Relaxed surfaces of LiMgCl3 (P-31m)

Miller indices refer to the conventional cell with roughly a = 6.4 Å, c = 6.0 Å. A slab's termination, or an adsorbate's site, needn't be the most stable one. Unless it was free, the lattice is the bulk crystal's, which may come from another functional.

A (0001) slab (12 Cl, 4 Li and 4 Mg atoms), relaxed in r2SCAN+rVV10:
20
Lattice="6.374 0 0 -3.187 5.52 0 0 0 23.7192" pbc="T T F"
Li 0 0 6.839
Cl 4.131 0 7.351
Cl 1.122 1.943 7.351
Cl -2.065 3.577 7.351
Mg 3.187 1.84 8.793
Mg 0 3.68 8.793
Li 0 0 10.067
Cl 2.276 0 10.19
Cl -1.138 1.971 10.19
Cl 2.049 3.549 10.19
Cl 4.098 0 13.529
Cl 1.138 1.971 13.529
Cl -2.049 3.549 13.529
Li 0 0 13.653
Mg 3.187 1.84 14.926
Mg 0 3.68 14.926
Cl 2.243 0 16.368
Cl -1.122 1.943 16.368
Cl 2.065 3.577 16.368
Li 0 0 16.88

A (0001) slab (18 Cl, 6 Li and 6 Mg atoms), relaxed in r2SCAN+rVV10 with the first 10 atoms held:
30
Lattice="6.374 0 0 -3.187 5.52 0 0 0 30.0505" pbc="T T F"
Li 0 0 13.491
Cl 4.106 0 13.598
Cl 1.134 1.964 13.598
Cl -2.053 3.556 13.598
Mg 3.187 1.84 15.025
Mg 0 3.68 15.025
Cl 2.268 0 16.452
Cl -1.134 1.964 16.452
Cl 2.053 3.556 16.452
Li 0 0 16.559
Li 0 0 6.865
Cl 4.161 0 7.506
Cl 1.107 1.917 7.506
Cl -2.08 3.603 7.506
Mg 3.187 1.84 8.969
Mg 0 3.68 8.969
Li 0 0 9.878
Cl 2.254 0 10.323
Cl -1.127 1.952 10.323
Cl 2.06 3.568 10.323
Cl 4.12 0 19.727
Cl 1.127 1.952 19.727
Cl -2.06 3.568 19.727
Li 0 0 20.173
Mg 3.187 1.84 21.081
Mg 0 3.68 21.081
Cl 2.213 0 22.544
Cl -1.107 1.917 22.544
Cl 2.08 3.603 22.544
Li 0 0 23.186
